Relaxed structures: I41/amd TbAsO4(100) on P42/mnm SnO2(110)

1 cell of TbAsO4(100) on 2 of SnO2(110), with [001] along [001]; the film is strained by +1.4% and −4.9% in the plane and +0.6% along its normal. The learned potential PET-MAD placed the film on the substrate, for up to three pairs of terminations. DFT then relaxed up to 6 Å on each side of the interface, with the rest of the substrate held and the rest of the film rigid, and the same atoms of each slab alone.

The interface (12 As, 96 O, 24 Sn and 12 Tb atoms), relaxed in r2SCAN+rVV10:
144
Lattice="6.4097 0 0 0 6.7203 0 0 0 56" pbc="T T F"
O 3.204 0 7.617
O 6.409 0 7.617
O 1.602 2.111 8.791
O 4.807 2.111 8.791
O 1.602 4.6 8.788
O 4.806 4.6 8.788
Sn 1.602 6.716 8.783
Sn 4.807 6.716 8.783
Sn 3.204 3.356 9.053
Sn 6.409 3.356 9.053
O 0.001 6.716 10.23
O 3.206 6.716 10.23
O -0.001 3.359 11.046
O 3.204 3.359 11.046
O 1.603 1.313 12.324
O 4.807 1.313 12.324
O 1.602 5.403 12.325
O 4.807 5.403 12.325
Sn 0 6.718 12.277
Sn 3.205 6.718 12.277
Sn 1.602 3.358 12.366
Sn 4.807 3.358 12.366
O 0 3.36 13.623
O 3.205 3.36 13.623
O 0 0 14.371
O 3.205 0 14.371
Sn 1.602 0 15.677
Sn 4.807 0 15.677
O 1.602 2.054 15.677
O 4.807 2.054 15.677
Sn 0 3.36 15.677
Sn 3.205 3.36 15.677
O 1.602 4.666 15.677
O 4.807 4.666 15.677
O 0 0 16.983
O 3.205 0 16.983
O 0 3.36 17.731
O 3.205 3.36 17.731
Sn 0 0 19.037
Sn 3.205 0 19.037
O 1.602 1.306 19.037
O 4.807 1.306 19.037
Sn 1.602 3.36 19.037
Sn 4.807 3.36 19.037
O 1.602 5.414 19.037
O 4.807 5.414 19.037
O 0 3.36 20.343
O 3.205 3.36 20.343
O 0 0 21.091
O 3.205 0 21.091
O 1.612 2.044 22.39
O 4.791 2.046 22.391
Sn 3.202 3.367 22.408
Sn 6.407 3.351 22.399
O 1.596 4.671 22.385
O 4.808 4.668 22.382
Sn 1.593 6.718 22.387
Sn 4.816 6.717 22.369
O 6.393 0.03 23.736
O 3.22 6.667 23.664
O 6.395 3.332 24.415
O 3.195 3.393 24.467
Sn 3.201 6.582 25.652
Sn 0.016 0.076 25.808
O 1.714 1.245 25.776
Sn 1.575 3.334 25.839
Sn 4.79 3.317 25.79
O 1.56 5.414 25.78
O 4.691 1.208 25.944
O 4.854 5.418 25.945
O 6.362 3.039 26.94
O 3.207 3.445 27.083
O 0.149 0.431 27.903
O 0.985 4.647 28.469
O 2.827 6.202 28.51
As 1.45 0.404 29.022
O 2.424 1.768 29.26
O 5.19 2.693 29.346
Tb 2.989 3.927 29.297
Tb 4.667 0.601 29.358
As 6.235 4.018 29.478
O 4.968 5.143 29.565
O 0.522 0.226 30.431
O 0.876 3.733 30.771
O 4.197 0.412 31.546
O 3.539 3.698 31.58
Tb 6.357 0.352 32.803
O 2.017 5.843 32.817
As 3.136 0.374 32.86
O 1.982 1.591 32.87
O 5.756 2.462 32.896
Tb 1.446 3.717 32.899
As 4.628 3.712 32.856
O 5.747 4.97 32.888
O 4.199 0.355 34.149
O 3.558 3.713 34.149
O 0.353 0.354 35.115
O 0.994 3.713 35.115
As 1.433 0.354 36.409
Tb 4.65 0.354 36.41
O 2.585 1.582 36.411
O 5.171 2.487 36.411
Tb 3.106 3.714 36.41
As 6.324 3.714 36.41
O 5.171 4.942 36.409
O 2.586 5.847 36.409
O 0.353 0.353 37.704
O 0.994 3.715 37.704
O 4.199 0.353 38.67
O 3.558 3.715 38.67
As 3.119 0.354 39.965
Tb 6.311 0.354 39.965
O 1.967 1.582 39.964
O 5.791 2.487 39.964
Tb 1.446 3.714 39.965
As 4.638 3.714 39.965
O 5.79 4.942 39.966
O 1.966 5.847 39.966
O 4.199 0.355 41.26
O 3.558 3.713 41.26
O 0.353 0.354 42.225
O 0.994 3.713 42.225
As 1.431 0.354 43.507
Tb 4.629 0.354 43.524
O 2.558 1.6 43.505
O 5.198 2.469 43.504
Tb 3.128 3.715 43.525
As 6.325 3.715 43.505
O 5.196 4.958 43.498
O 2.56 5.83 43.5
O 0.344 0.351 44.792
O 1 3.72 44.792
O 4.109 0.353 45.744
O 3.649 3.717 45.745
Tb 6.226 0.355 46.97
Tb 1.529 3.715 46.968
As 3.112 0.354 47.137
O 1.919 1.571 47.141
O 5.837 2.499 47.143
As 4.643 3.715 47.14
O 1.92 5.858 47.146
O 5.835 4.933 47.151
O 4.269 0.358 48.317
O 3.484 3.711 48.318

The strained slab of I41/amd TbAsO4(100) alone (12 As, 48 O and 12 Tb atoms), relaxed in r2SCAN+rVV10:
72
Lattice="6.4097 0 0 0 6.7203 0 0 0 33.6" pbc="T T F"
O 0.246 0.393 6.648
O 1.041 3.755 6.648
As 1.399 0.394 7.83
O 2.593 1.609 7.821
O 5.105 2.539 7.822
As 6.298 3.754 7.83
O 5.105 4.969 7.825
O 2.593 5.899 7.824
Tb 4.688 0.394 8.002
Tb 3.009 3.754 8.002
O 0.416 0.395 9.229
O 0.873 3.753 9.229
O 4.182 0.395 10.19
O 3.515 3.753 10.19
As 3.099 0.394 11.479
Tb 6.31 0.394 11.46
O 1.972 1.637 11.479
O 5.726 2.51 11.477
Tb 1.389 3.753 11.459
As 4.599 3.753 11.479
O 5.726 4.998 11.477
O 1.972 5.87 11.478
O 4.17 0.394 12.762
O 3.529 3.752 12.762
O 0.324 0.394 13.727
O 0.965 3.752 13.727
As 1.404 0.393 15.022
Tb 4.621 0.393 15.022
O 2.556 1.621 15.024
O 5.142 2.526 15.023
Tb 3.077 3.753 15.022
As 6.295 3.753 15.022
O 5.142 4.981 15.022
O 2.557 5.886 15.021
O 0.324 0.392 16.317
O 0.965 3.754 16.317
O 4.17 0.392 17.283
O 3.529 3.754 17.283
As 3.09 0.393 18.578
Tb 6.282 0.393 18.578
O 1.938 1.621 18.577
O 5.762 2.526 18.577
Tb 1.417 3.753 18.578
As 4.609 3.753 18.578
O 5.761 4.981 18.579
O 1.937 5.886 18.579
O 4.17 0.394 19.872
O 3.529 3.752 19.872
O 0.324 0.394 20.838
O 0.965 3.752 20.838
As 1.402 0.393 22.119
Tb 4.6 0.393 22.137
O 2.529 1.639 22.118
O 5.169 2.508 22.117
Tb 3.099 3.754 22.138
As 6.295 3.753 22.117
O 5.167 4.997 22.111
O 2.531 5.87 22.113
O 0.315 0.39 23.405
O 0.971 3.759 23.405
O 4.079 0.392 24.357
O 3.62 3.756 24.358
Tb 6.197 0.394 25.583
Tb 1.5 3.754 25.581
As 3.083 0.393 25.75
O 1.89 1.609 25.753
O 5.808 2.538 25.755
As 4.614 3.754 25.753
O 5.806 4.972 25.764
O 1.891 5.897 25.758
O 4.24 0.397 26.93
O 3.455 3.75 26.931
